Relaxed structures: R-3m RbLuS2(0001) on F-43m ZnS(111)A

4 cells of RbLuS2(0001) on 4 of ZnS(111)A, with [2-1-10] along [10-1]; the film is strained by −3.8% and −3.8% in the plane and +2.6% along its normal. The learned potential PET-MAD placed the film on the substrate, for up to three pairs of terminations. DFT then relaxed up to 6 Å on each side of the interface, with the rest of the substrate held and the rest of the film rigid, and the same atoms of each slab alone.

The interface (12 Lu, 12 Rb, 56 S and 32 Zn atoms), relaxed in r2SCAN+rVV10:
112
Lattice="7.595 0 0 -3.7975 6.5775 0 0 0 64" pbc="T T F"
S 1.9 1.062 7.054
S -0.032 4.409 7.057
S 3.834 4.409 7.055
Zn -1.897 5.488 7.929
Zn 0.385 2.419 7.989
Zn 3.415 2.419 7.986
Zn 1.9 5.043 7.987
S -0.017 2.185 10.252
S 3.81 2.186 10.251
S -1.898 5.483 10.274
S 1.898 5.5 10.251
Zn -1.901 3.311 11.031
Zn 1.896 3.291 11.043
Zn -3.78 6.568 11.031
Zn -0.018 6.57 11.03
S 0 0 13.36
S 3.798 0 13.36
S -1.899 3.289 13.36
S 1.899 3.289 13.36
Zn 1.899 1.096 14.135
Zn 5.696 1.096 14.135
Zn 0 4.385 14.135
Zn 3.797 4.385 14.135
S 1.899 1.096 16.46
S 5.696 1.096 16.46
S 0 4.385 16.46
S 3.797 4.385 16.46
Zn 0 2.192 17.235
Zn 3.797 2.192 17.235
Zn -1.899 5.481 17.235
Zn 1.899 5.481 17.235
S 0 2.192 19.561
S 3.797 2.192 19.561
S -1.899 5.481 19.561
S 1.899 5.481 19.561
Zn 0 0 20.336
Zn 3.798 0 20.336
Zn -1.899 3.289 20.336
Zn 1.899 3.289 20.336
S 0 0 22.662
S 3.798 0 22.662
S -1.899 3.289 22.662
S 1.899 3.289 22.662
Zn 1.899 1.096 23.437
Zn 5.696 1.096 23.437
Zn 0 4.385 23.437
Zn 3.797 4.385 23.437
S 0.006 4.385 25.729
S 1.963 1.13 25.786
S 5.641 1.131 25.788
S 3.803 4.317 25.786
Zn 0.005 2.182 26.427
Zn -1.902 5.486 26.422
Zn 1.914 5.487 26.425
Zn 3.802 2.193 26.884
S -1.887 5.481 28.746
S 1.906 5.479 28.748
S 0.011 2.196 28.75
Zn 0.009 0.001 28.98
S 3.806 2.193 29.387
Zn -1.685 3.412 29.829
Zn 1.705 3.408 29.84
Zn 0.007 6.341 29.828
S 0.014 4.386 31.292
Rb -0.805 2.71 34.174
Rb 1.072 5.976 34.171
S 2.97 0.517 36.34
S 4.87 3.806 36.34
S 6.789 0.503 36.35
S 1.092 3.794 36.355
Lu 1.095 1.599 37.827
Lu 4.87 1.613 37.822
Lu -0.827 4.903 37.824
Lu 2.995 4.889 37.827
S -0.812 2.701 39.337
S 2.981 2.703 39.344
S -2.715 5.993 39.345
S 1.087 5.99 39.337
Rb 2.985 0.51 41.716
Rb 6.783 0.51 41.716
Rb 1.086 3.799 41.716
Rb 4.884 3.799 41.716
S 1.086 1.605 44.118
S 4.884 1.605 44.118
S -0.812 4.893 44.118
S 2.985 4.893 44.118
Lu -0.813 2.702 45.618
Lu 2.985 2.702 45.618
Lu -2.712 5.991 45.618
Lu 1.086 5.991 45.618
S 2.985 0.51 47.118
S 6.782 0.51 47.118
S 1.086 3.799 47.118
S 4.883 3.799 47.118
Rb 1.086 1.606 49.517
Rb 4.884 1.606 49.517
Rb -0.812 4.895 49.517
Rb 2.985 4.895 49.517
S -0.815 2.701 51.863
S 2.987 2.698 51.856
S -2.709 5.987 51.856
S 1.084 5.99 51.863
Lu 2.974 0.511 53.374
Lu 6.794 0.498 53.378
Lu 1.098 3.787 53.378
Lu 4.873 3.8 53.374
S 1.101 1.596 54.882
S 4.869 1.611 54.877
S -0.828 4.9 54.877
S 2.999 4.885 54.882
Rb -0.802 2.696 56.991
Rb 1.096 5.985 56.991

The strained slab of R-3m RbLuS2(0001) alone (12 Lu, 12 Rb and 24 S atoms), relaxed in r2SCAN+rVV10:
48
Lattice="7.595 0 0 -3.7975 6.5775 0 0 0 35.84" pbc="T T F"
Rb -0.806 2.706 6.587
Rb 1.091 5.995 6.587
S 2.974 0.523 8.635
S 6.804 0.504 8.649
S 1.108 3.793 8.649
S 4.874 3.811 8.635
Lu 1.107 1.601 10.146
Lu 4.874 1.618 10.136
Lu -0.822 4.907 10.136
Lu 3.006 4.889 10.146
S -0.804 2.704 11.629
S 2.988 2.707 11.642
S -2.708 5.996 11.642
S 1.095 5.993 11.629
Rb 2.992 0.514 14.02
Rb 6.79 0.514 14.02
Rb 1.093 3.802 14.02
Rb 4.891 3.802 14.02
S 1.093 1.609 16.423
S 4.891 1.609 16.423
S -0.805 4.897 16.423
S 2.992 4.897 16.423
Lu -0.806 2.706 17.922
Lu 2.992 2.706 17.922
Lu -2.705 5.995 17.922
Lu 1.093 5.995 17.922
S 2.991 0.514 19.422
S 6.789 0.514 19.422
S 1.093 3.802 19.422
S 4.89 3.802 19.422
Rb 1.093 1.61 21.821
Rb 4.891 1.61 21.821
Rb -0.805 4.899 21.821
Rb 2.992 4.899 21.821
S -0.808 2.705 24.168
S 2.994 2.702 24.16
S -2.702 5.991 24.16
S 1.091 5.994 24.168
Lu 2.981 0.515 25.678
Lu 6.801 0.502 25.682
Lu 1.105 3.791 25.682
Lu 4.88 3.804 25.678
S 1.108 1.6 27.186
S 4.875 1.615 27.181
S -0.821 4.904 27.181
S 3.006 4.889 27.186
Rb -0.796 2.7 29.296
Rb 1.103 5.989 29.296
